Relaxed structures from a DFT study of these cases:
- tetrakis(ethylmethylamido)hafnium adsorbed on a full inhibitor layer of butylphosphonic acid (bound by BuPO3H2 + OH* → PC4H10O3* + H2O; 3.4 per nm²) on amorphous SiO2 with 4.1 OH per nm²
- the reaction [C4H9O3P]H* + Hf(NEtMe)4 → [C4H9O3P]Hf(NEtMe)3* + HNEtMe (Hf(NEtMe)4 = tetrakis(ethylmethylamido)hafnium) at a full inhibitor layer of butylphosphonic acid (bound by BuPO3H2 + OH* → PC4H10O3* + H2O; 3.4 per nm²) on amorphous SiO2 with 4.1 OH per nm²
- the reaction O-H* + Hf(NEtMe)4 → O-Hf(NEtMe)3* + HNEtMe (Hf(NEtMe)4 = tetrakis(ethylmethylamido)hafnium) at a full inhibitor layer of butylphosphonic acid (bound by BuPO3H2 + OH* → PC4H10O3* + H2O; 3.4 per nm²) on amorphous SiO2 with 4.1 OH per nm²
- tetrakis(ethylmethylamido)hafnium adsorbed on a full inhibitor layer of butylphosphonic acid (bound by BuPO3H2 + OH* → PC4H10O3* + H2O; 3.4 per nm²), less one molecule per cell, on amorphous SiO2 with 4.1 OH per nm²
- the reaction O-H* + Hf(NEtMe)4 → O-Hf(NEtMe)3* + HNEtMe (Hf(NEtMe)4 = tetrakis(ethylmethylamido)hafnium) at a full inhibitor layer of butylphosphonic acid (bound by BuPO3H2 + OH* → PC4H10O3* + H2O; 3.4 per nm²), less one molecule per cell, on amorphous SiO2 with 4.1 OH per nm²
- the reaction [C4H9O3P]H* + Hf(NEtMe)4 → [C4H9O3P]Hf(NEtMe)3* + HNEtMe (Hf(NEtMe)4 = tetrakis(ethylmethylamido)hafnium) at a full inhibitor layer of butylphosphonic acid (bound by BuPO3H2 + OH* → PC4H10O3* + H2O; 3.4 per nm²), less one molecule per cell, on amorphous SiO2 with 4.1 OH per nm²

They can include metastable forms and reference structures, such as a clean host or a free molecule. Learned potentials proposed many of the starting structures, and made any amorphous part.

A slab (C25H71HfN3O68P4Si29), relaxed in r2SCAN+rVV10 with the first 34 atoms held:
201
Lattice="12.0481 0 0 -0.1842 12.0409 0 0 0 32.5" pbc="T T F"
H 6.495 8.504 6
H 1.397 2.37 6.221
H 5.891 4.253 6.189
H 11.44 11.547 6.236
O 0.269 11.591 6.618
O 0.771 2.226 6.933
O 8.161 3.645 7.092
H 10.633 4.226 7.212
Si 6.606 3.958 7.436
Si 6.571 8.685 7.449
Si 0.771 0.764 7.654
O 7.192 10.182 7.744
H 2.94 4.14 7.884
Si 9.444 3.98 8.027
O 5.941 2.668 8.148
O 7.549 7.546 8.092
O 5.076 8.57 8.086
O 2.237 0.405 8.21
O 6.488 5.182 8.481
O 9.145 0.083 8.704
O 11.695 0.874 8.784
O 9.067 5.368 8.81
O 3.884 10.753 8.875
O 9.703 2.679 8.951
Si 7.654 6.183 8.968
Si 7.948 10.878 9.001
Si 3.326 0.06 9.347
Si 10.2 1.178 9.301
Si 4.285 9.267 9.312
O 8.806 9.659 9.647
O 2.968 8.441 9.835
O 6.863 11.426 10.101
O 5.329 9.28 10.562
O 2.308 11.819 10.685
Si 3.004 4.301 9.331
O 3.024 5.897 9.458
O 4.474 1.16 9.659
Si 5.356 2.516 9.663
O 4.37 3.74 9.99
O 1.786 3.622 10.157
O 7.316 6.462 10.519
Si 2.862 7.023 10.574
O 6.521 2.632 10.802
O 10.326 1.092 10.904
Si 9.191 9.477 11.213
O 1.42 6.803 11.278
O 10.67 10.036 11.444
O 11.715 3.264 11.553
O 4.143 7.031 11.579
Si 1.282 3.326 11.673
O 9.015 7.97 11.747
Si 7.085 11.477 11.709
O 9.028 3.152 11.805
Si 10.449 2.345 11.939
Si 4.985 8.391 11.918
Si 7.59 2.426 12.002
Si 7.685 7.062 11.966
Si 2.007 0.309 12.129
O 7.922 0.854 12.067
O 8.162 10.351 12.108
O 1.973 1.941 12.199
O 0.314 11.85 12.331
O 6.421 7.941 12.525
O 1.655 4.589 12.649
Si 1.144 6.134 12.733
Si 11.432 10.613 12.742
O 5.846 11.293 12.731
O 3.988 9.249 12.862
O 8.047 5.896 13.007
O 0.296 9.368 13.212
O 11.65 6.215 13.258
O 2.749 11.628 13.25
O 10.763 1.781 13.409
O 7.027 2.762 13.505
H 5.699 4.305 13.748
O 1.901 7.173 13.749
O 10.368 11.195 13.84
Si 3.358 10.288 13.94
O 5.348 5.189 13.954
Si 1.115 8.504 14.306
H 7.911 10.215 14.359
Si 5.937 11.268 14.389
Si 10.31 0.657 14.468
Si 8.53 5.607 14.524
O 9.16 4.14 14.62
H 4.298 7.357 14.67
O 8.757 0.963 14.776
Si 7.397 1.83 14.826
Si 11.274 6.54 14.825
O 2.247 9.517 14.848
O 6.216 0.741 14.924
O 7.117 10.29 14.899
O 4.537 10.702 14.947
O 9.675 6.689 14.969
O -0.028 7.919 15.304
P 5.651 5.638 15.445
H 9.629 3.916 15.491
O 7.232 5.851 15.51
C 4.871 7.244 15.595
H 5.638 8.024 15.6
O 11.951 5.361 15.697
O 11.216 0.774 15.785
O 7.346 2.755 16.154
O 5.165 4.679 16.454
H 3.193 8.15 16.542
H 0.859 10.889 16.512
O 0.87 3.301 16.588
H 11.321 10.116 16.588
O 10.395 3.721 16.817
C 3.918 7.376 16.798
P 11.772 4.297 16.86
H 3.363 6.441 16.924
H 0.702 2.41 17.133
C -0.025 10.748 17.143
P 11.422 0.312 17.31
H 5.183 3.408 17.319
H 9.174 7.179 17.387
H 8.294 9.524 17.557
P 7.023 2.462 17.68
H 10.482 8.332 17.701
O 5.483 2.594 17.833
O 10.059 0.16 17.945
O 0.301 1.312 17.934
H 7.607 4.691 17.997
H 5.131 8.711 17.965
O 7.468 1.089 18.061
H 0.655 6.07 18.148
H 6.365 6.544 18.149
C 4.572 7.78 18.117
C 9.576 7.886 18.115
H 2.543 4.119 18.271
H 0.547 9.017 18.273
H 8.928 3.606 18.381
C 0.051 5.189 18.388
C 7.859 3.773 18.541
C 8.522 8.934 18.459
C 0.365 10.081 18.468
H 2.467 10.553 18.472
H 11.129 5.552 18.736
H 7.594 8.391 18.707
C 5.475 6.734 18.755
H 3.77 8.028 18.82
H 4.954 5.782 18.877
H 9.853 7.322 19.007
C 1.602 10.672 19.138
H 11.558 10.117 19.153
C 2.275 4.338 19.309
H 1.47 11.748 19.274
H 0.388 3.301 19.407
Hf 8.311 11.803 19.403
C 0.754 4.331 19.453
H 2.642 5.351 19.52
N 8.87 9.84 19.538
H 4.845 0.392 19.746
H 5.818 7.07 19.736
H 10.558 1.881 19.763
H 2.618 2.317 19.993
C 7.526 3.919 20.025
H 4.035 3.351 20.118
H 8.08 5.996 20.059
H 6.469 9.324 20.096
H 4.866 10.041 20.06
C 2.949 3.331 20.229
H 6.45 4.077 20.157
N 6.459 11.398 20.225
H 6.162 1.41 20.334
C 5.69 0.433 20.45
H 0.483 4.71 20.444
H 2.057 8.932 20.362
H 9.368 4.902 20.527
C 1.88 10.006 20.479
C 5.858 10.113 20.536
H 7.785 2.997 20.557
C 8.293 5.089 20.635
H 11.894 0.093 20.835
C 10.41 1.655 20.824
H 10.154 8.651 20.756
C 9.186 9.172 20.781
N 9.229 0.806 20.976
H 2.755 10.436 20.968
H 8.422 8.422 21.051
H 0.495 1.688 21.231
H 1.028 10.124 21.154
H 10.227 2.618 21.33
H 2.711 3.528 21.278
C 11.687 1.023 21.368
H 5.273 0.412 21.466
H 9.235 9.9 21.595
C 5.708 9.823 22.03
C 7.949 5.317 22.099
H 6.887 5.544 22.22
H 5.247 8.844 22.184
C 8.749 0.774 22.346
H 7.816 0.216 22.4
H 11.603 0.797 22.432
H 8.516 6.15 22.517
H 6.685 9.821 22.518
H 5.08 10.562 22.532
H 8.568 1.793 22.721
H 8.168 4.429 22.696
H 9.465 0.302 23.032
